Relaxed surfaces of GaAlO3 (C2/m)

Miller indices refer to the conventional cell with roughly a = 36.1 Å, b = 3.0 Å, c = 5.7 Å, beta = 104.0°. A slab's termination, or an adsorbate's site, needn't be the most stable one. Unless it was free, the lattice is the bulk crystal's, which may come from another functional.

A (100) slab (6 Al, 6 Ga and 18 O atoms), relaxed in r2SCAN:
30
Lattice="2.9657 0 0 0 5.7244 0 0 0 29.5833" pbc="T T F"
O 0 5.602 7.028
O 0 3.024 7.051
Ga 1.483 4.316 7.254
Al 0 1.445 7.909
O 1.483 1.433 8.911
O 1.483 4.346 9.136
Ga 0 4.295 10.172
Al 1.483 1.511 10.811
O 0 2.653 10.937
O 0 0.209 11.03
O 1.483 1.325 12.775
Al 0 0.014 12.948
O 1.483 4.552 12.852
Ga 1.483 2.935 13.713
O 0 0.104 14.793
O 0 2.898 14.791
Ga 1.483 0.067 15.87
Al 0 2.988 16.635
O 1.483 4.174 16.731
O 1.483 1.677 16.808
O 0 0.349 18.646
O 0 2.793 18.553
Al 1.483 1.491 18.772
Ga 0 4.431 19.411
O 1.483 4.381 20.447
O 1.483 1.569 20.672
Al 0 1.557 21.674
Ga 1.483 4.41 22.33
O 0 5.703 22.532
O 0 3.125 22.555

A (100) slab with F added as an adsorbate (12 Al, 1 F, 12 Ga and 36 O atoms, net moment 1 μB), relaxed in r2SCAN with the first 46 atoms held:
61
Lattice="-5.9314 0 0 -2.9657 -5.7244 0 0 0 29.5833" pbc="T T F"
O -5.931 -2.701 5.801
O -2.966 -2.701 5.801
O -5.931 -0.123 5.778
O -2.966 -0.123 5.778
Ga -4.449 -1.408 6.004
Ga -1.483 -1.408 6.004
Al -5.931 -4.279 6.659
Al -2.966 -4.279 6.659
O -7.414 -4.291 7.661
O -4.449 -4.291 7.661
O -4.449 -1.379 7.886
O -1.483 -1.379 7.886
Ga -5.931 -1.429 8.922
Ga -2.966 -1.429 8.922
Al -7.414 -4.213 9.561
Al -4.449 -4.213 9.561
O -5.931 -3.071 9.687
O -2.966 -3.071 9.687
O -5.931 -5.515 9.78
O -2.966 -5.515 9.78
O -7.414 -4.399 11.525
O -4.449 -4.399 11.525
O -4.449 -1.172 11.602
O -1.483 -1.172 11.602
Al -5.931 -5.71 11.698
Al -2.966 -5.71 11.698
Ga -4.449 -2.789 12.463
Ga -1.483 -2.789 12.463
O -5.931 -5.62 13.543
O -2.966 -5.62 13.543
O -5.931 -2.827 13.541
O -2.966 -2.827 13.541
Ga -7.414 -5.658 14.62
Ga -4.449 -5.658 14.62
Al -5.931 -2.737 15.385
Al -2.966 -2.737 15.385
O -4.449 -1.55 15.481
O -1.483 -1.55 15.481
O -7.414 -4.048 15.558
O -4.449 -4.048 15.558
O -5.931 -2.932 17.303
O -2.966 -2.932 17.303
O -5.931 -5.376 17.396
O -2.966 -5.376 17.396
Al -7.414 -4.234 17.522
Al -4.449 -4.234 17.522
Ga -5.952 -1.295 18.194
Ga -2.942 -1.295 18.194
O -4.447 -1.337 19.189
O -1.481 -1.341 19.299
O -4.449 -4.154 19.389
O -7.415 -4.128 19.387
Al -5.931 -4.157 20.381
Al -2.967 -4.149 20.382
Ga -4.445 -1.306 21.08
O -5.898 -2.598 21.241
O -5.897 -0.002 21.209
O -3.001 0 21.218
O -2.999 -2.602 21.252
Ga -1.488 -1.304 21.399
F -1.453 -1.252 23.195

A (100) slab with F added as an adsorbate (12 Al, 1 F, 12 Ga and 36 O atoms, net moment 1 μB), relaxed in r2SCAN with the first 46 atoms held:
61
Lattice="-5.9314 0 0 -2.9657 -5.7244 0 0 0 29.5833" pbc="T T F"
O -5.931 -2.701 5.801
O -2.966 -2.701 5.801
O -5.931 -0.123 5.778
O -2.966 -0.123 5.778
Ga -4.449 -1.408 6.004
Ga -1.483 -1.408 6.004
Al -5.931 -4.279 6.659
Al -2.966 -4.279 6.659
O -7.414 -4.291 7.661
O -4.449 -4.291 7.661
O -4.449 -1.379 7.886
O -1.483 -1.379 7.886
Ga -5.931 -1.429 8.922
Ga -2.966 -1.429 8.922
Al -7.414 -4.213 9.561
Al -4.449 -4.213 9.561
O -5.931 -3.071 9.687
O -2.966 -3.071 9.687
O -5.931 -5.515 9.78
O -2.966 -5.515 9.78
O -7.414 -4.399 11.525
O -4.449 -4.399 11.525
O -4.449 -1.172 11.602
O -1.483 -1.172 11.602
Al -5.931 -5.71 11.698
Al -2.966 -5.71 11.698
Ga -4.449 -2.789 12.463
Ga -1.483 -2.789 12.463
O -5.931 -5.62 13.543
O -2.966 -5.62 13.543
O -5.931 -2.827 13.541
O -2.966 -2.827 13.541
Ga -7.414 -5.658 14.62
Ga -4.449 -5.658 14.62
Al -5.931 -2.737 15.385
Al -2.966 -2.737 15.385
O -4.449 -1.55 15.481
O -1.483 -1.55 15.481
O -7.414 -4.048 15.558
O -4.449 -4.048 15.558
O -5.931 -2.932 17.303
O -2.966 -2.932 17.303
O -5.931 -5.376 17.396
O -2.966 -5.376 17.396
Al -7.414 -4.234 17.522
Al -4.449 -4.234 17.522
Ga -5.931 -1.294 18.148
Ga -2.969 -1.294 18.148
O -1.484 -1.396 19.161
O -4.45 -1.348 19.162
O -4.448 -4.159 19.398
O -7.414 -4.147 19.528
Al -5.804 -4.165 20.627
Al -3.093 -4.165 20.627
Ga -4.449 -1.38 21.052
Ga -1.483 -1.254 21.054
O -5.841 -0.099 21.208
O -3.057 -0.099 21.208
O -6.021 -2.524 21.264
O -2.876 -2.525 21.264
F -4.449 -4.185 21.895

A (100) slab with F added as an adsorbate (12 Al, 1 F, 12 Ga and 36 O atoms, net moment 1 μB), relaxed in r2SCAN with the first 46 atoms held:
61
Lattice="-5.9314 0 0 -2.9657 -5.7244 0 0 0 29.5833" pbc="T T F"
O -5.931 -2.701 5.801
O -2.966 -2.701 5.801
O -5.931 -0.123 5.778
O -2.966 -0.123 5.778
Ga -4.449 -1.408 6.004
Ga -1.483 -1.408 6.004
Al -5.931 -4.279 6.659
Al -2.966 -4.279 6.659
O -7.414 -4.291 7.661
O -4.449 -4.291 7.661
O -4.449 -1.379 7.886
O -1.483 -1.379 7.886
Ga -5.931 -1.429 8.922
Ga -2.966 -1.429 8.922
Al -7.414 -4.213 9.561
Al -4.449 -4.213 9.561
O -5.931 -3.071 9.687
O -2.966 -3.071 9.687
O -5.931 -5.515 9.78
O -2.966 -5.515 9.78
O -7.414 -4.399 11.525
O -4.449 -4.399 11.525
O -4.449 -1.172 11.602
O -1.483 -1.172 11.602
Al -5.931 -5.71 11.698
Al -2.966 -5.71 11.698
Ga -4.449 -2.789 12.463
Ga -1.483 -2.789 12.463
O -5.931 -5.62 13.543
O -2.966 -5.62 13.543
O -5.931 -2.827 13.541
O -2.966 -2.827 13.541
Ga -7.414 -5.658 14.62
Ga -4.449 -5.658 14.62
Al -5.931 -2.737 15.385
Al -2.966 -2.737 15.385
O -4.449 -1.55 15.481
O -1.483 -1.55 15.481
O -7.414 -4.048 15.558
O -4.449 -4.048 15.558
O -5.931 -2.932 17.303
O -2.966 -2.932 17.303
O -5.931 -5.376 17.396
O -2.966 -5.376 17.396
Al -7.414 -4.234 17.522
Al -4.449 -4.234 17.522
Ga -5.954 -1.287 18.185
Ga -2.945 -1.296 18.188
O -4.449 -1.35 19.197
O -1.484 -1.346 19.27
O -4.452 -4.152 19.407
O -7.414 -4.144 19.404
Al -2.969 -4.191 20.415
Al -5.934 -4.081 20.364
Ga -4.493 -1.382 21.082
O -6.042 -5.703 21.164
Ga -1.467 -1.362 21.243
O -5.898 -0.047 21.219
O -3.008 -2.615 21.254
O -5.933 -2.635 21.352
F -2.026 -0.696 22.901

A (100) slab (12 Al, 12 Ga and 36 O atoms), relaxed in HSE06+D4 with the first 46 atoms held:
60
Lattice="-5.9314 0 0 -2.9657 -5.7244 0 0 0 29.5833" pbc="T T F"
O -5.931 -2.701 5.801
O -2.966 -2.701 5.801
O -5.931 -0.123 5.778
O -2.966 -0.123 5.778
Ga -4.449 -1.408 6.004
Ga -1.483 -1.408 6.004
Al -5.931 -4.279 6.659
Al -2.966 -4.279 6.659
O -7.414 -4.291 7.661
O -4.449 -4.291 7.661
O -4.449 -1.379 7.886
O -1.483 -1.379 7.886
Ga -5.931 -1.429 8.922
Ga -2.966 -1.429 8.922
Al -7.414 -4.213 9.561
Al -4.449 -4.213 9.561
O -5.931 -3.071 9.687
O -2.966 -3.071 9.687
O -5.931 -5.515 9.78
O -2.966 -5.515 9.78
O -7.414 -4.399 11.525
O -4.449 -4.399 11.525
O -4.449 -1.172 11.602
O -1.483 -1.172 11.602
Al -5.931 -5.71 11.698
Al -2.966 -5.71 11.698
Ga -4.449 -2.789 12.463
Ga -1.483 -2.789 12.463
O -5.931 -5.62 13.543
O -2.966 -5.62 13.543
O -5.931 -2.827 13.541
O -2.966 -2.827 13.541
Ga -7.414 -5.658 14.62
Ga -4.449 -5.658 14.62
Al -5.931 -2.737 15.385
Al -2.966 -2.737 15.385
O -4.449 -1.55 15.481
O -1.483 -1.55 15.481
O -7.414 -4.048 15.558
O -4.449 -4.048 15.558
O -5.931 -2.932 17.303
O -2.966 -2.932 17.303
O -5.931 -5.376 17.396
O -2.966 -5.376 17.396
Al -7.414 -4.234 17.522
Al -4.449 -4.234 17.522
Ga -5.931 -1.293 18.147
Ga -2.966 -1.293 18.147
O -4.449 -1.344 19.174
O -1.483 -1.344 19.174
O -7.414 -4.156 19.413
O -4.449 -4.156 19.413
Al -5.931 -4.167 20.407
Al -2.966 -4.167 20.407
Ga -4.449 -1.314 21.049
Ga -1.483 -1.314 21.049
O -5.931 -2.597 21.279
O -2.966 -2.597 21.279
O -5.931 -0.025 21.257
O -2.966 -0.025 21.257

A (100) slab with F added as an adsorbate (12 Al, 1 F, 12 Ga and 36 O atoms, net moment 1 μB), relaxed in HSE06+D4 with the first 46 atoms held:
61
Lattice="-5.9314 0 0 -2.9657 -5.7244 0 0 0 29.5833" pbc="T T F"
O -5.931 -2.701 5.801
O -2.966 -2.701 5.801
O -5.931 -0.123 5.778
O -2.966 -0.123 5.778
Ga -4.449 -1.408 6.004
Ga -1.483 -1.408 6.004
Al -5.931 -4.279 6.659
Al -2.966 -4.279 6.659
O -7.414 -4.291 7.661
O -4.449 -4.291 7.661
O -4.449 -1.379 7.886
O -1.483 -1.379 7.886
Ga -5.931 -1.429 8.922
Ga -2.966 -1.429 8.922
Al -7.414 -4.213 9.561
Al -4.449 -4.213 9.561
O -5.931 -3.071 9.687
O -2.966 -3.071 9.687
O -5.931 -5.515 9.78
O -2.966 -5.515 9.78
O -7.414 -4.399 11.525
O -4.449 -4.399 11.525
O -4.449 -1.172 11.602
O -1.483 -1.172 11.602
Al -5.931 -5.71 11.698
Al -2.966 -5.71 11.698
Ga -4.449 -2.789 12.463
Ga -1.483 -2.789 12.463
O -5.931 -5.62 13.543
O -2.966 -5.62 13.543
O -5.931 -2.827 13.541
O -2.966 -2.827 13.541
Ga -7.414 -5.658 14.62
Ga -4.449 -5.658 14.62
Al -5.931 -2.737 15.385
Al -2.966 -2.737 15.385
O -4.449 -1.55 15.481
O -1.483 -1.55 15.481
O -7.414 -4.048 15.558
O -4.449 -4.048 15.558
O -5.931 -2.932 17.303
O -2.966 -2.932 17.303
O -5.931 -5.376 17.396
O -2.966 -5.376 17.396
Al -7.414 -4.234 17.522
Al -4.449 -4.234 17.522
Ga -5.932 -1.295 18.135
Ga -2.965 -1.295 18.135
O -4.449 -1.459 19.13
O -1.483 -1.304 19.131
O -7.414 -4.147 19.409
O -4.449 -4.125 19.522
Al -6.106 -4.148 20.673
Al -2.791 -4.148 20.673
Ga -1.483 -1.355 21.016
Ga -4.449 -1.253 21.015
O -5.852 -2.508 21.233
O -3.045 -2.508 21.233
O -2.883 -0.085 21.154
O -0.083 -0.085 21.154
F -7.414 -4.178 21.95

A (100) slab with F added as an adsorbate (12 Al, 1 F, 12 Ga and 36 O atoms, net moment 1 μB), relaxed in HSE06+D4 with the first 46 atoms held:
61
Lattice="-5.9314 0 0 -2.9657 -5.7244 0 0 0 29.5833" pbc="T T F"
O -5.931 -2.701 5.801
O -2.966 -2.701 5.801
O -5.931 -0.123 5.778
O -2.966 -0.123 5.778
Ga -4.449 -1.408 6.004
Ga -1.483 -1.408 6.004
Al -5.931 -4.279 6.659
Al -2.966 -4.279 6.659
O -7.414 -4.291 7.661
O -4.449 -4.291 7.661
O -4.449 -1.379 7.886
O -1.483 -1.379 7.886
Ga -5.931 -1.429 8.922
Ga -2.966 -1.429 8.922
Al -7.414 -4.213 9.561
Al -4.449 -4.213 9.561
O -5.931 -3.071 9.687
O -2.966 -3.071 9.687
O -5.931 -5.515 9.78
O -2.966 -5.515 9.78
O -7.414 -4.399 11.525
O -4.449 -4.399 11.525
O -4.449 -1.172 11.602
O -1.483 -1.172 11.602
Al -5.931 -5.71 11.698
Al -2.966 -5.71 11.698
Ga -4.449 -2.789 12.463
Ga -1.483 -2.789 12.463
O -5.931 -5.62 13.543
O -2.966 -5.62 13.543
O -5.931 -2.827 13.541
O -2.966 -2.827 13.541
Ga -7.414 -5.658 14.62
Ga -4.449 -5.658 14.62
Al -5.931 -2.737 15.385
Al -2.966 -2.737 15.385
O -4.449 -1.55 15.481
O -1.483 -1.55 15.481
O -7.414 -4.048 15.558
O -4.449 -4.048 15.558
O -5.931 -2.932 17.303
O -2.966 -2.932 17.303
O -5.931 -5.376 17.396
O -2.966 -5.376 17.396
Al -7.414 -4.234 17.522
Al -4.449 -4.234 17.522
Ga -5.953 -1.288 18.163
Ga -2.946 -1.297 18.168
O -4.45 -1.35 19.164
O -1.483 -1.34 19.237
O -4.449 -4.151 19.392
O -7.412 -4.142 19.385
Al -5.932 -4.081 20.333
Al -2.962 -4.192 20.386
Ga -4.493 -1.387 21.037
O -6.055 -5.699 21.128
O -3.001 -2.612 21.211
Ga -1.458 -1.367 21.185
O -5.893 -0.053 21.175
O -5.93 -2.634 21.312
F -2.053 -0.64 22.81
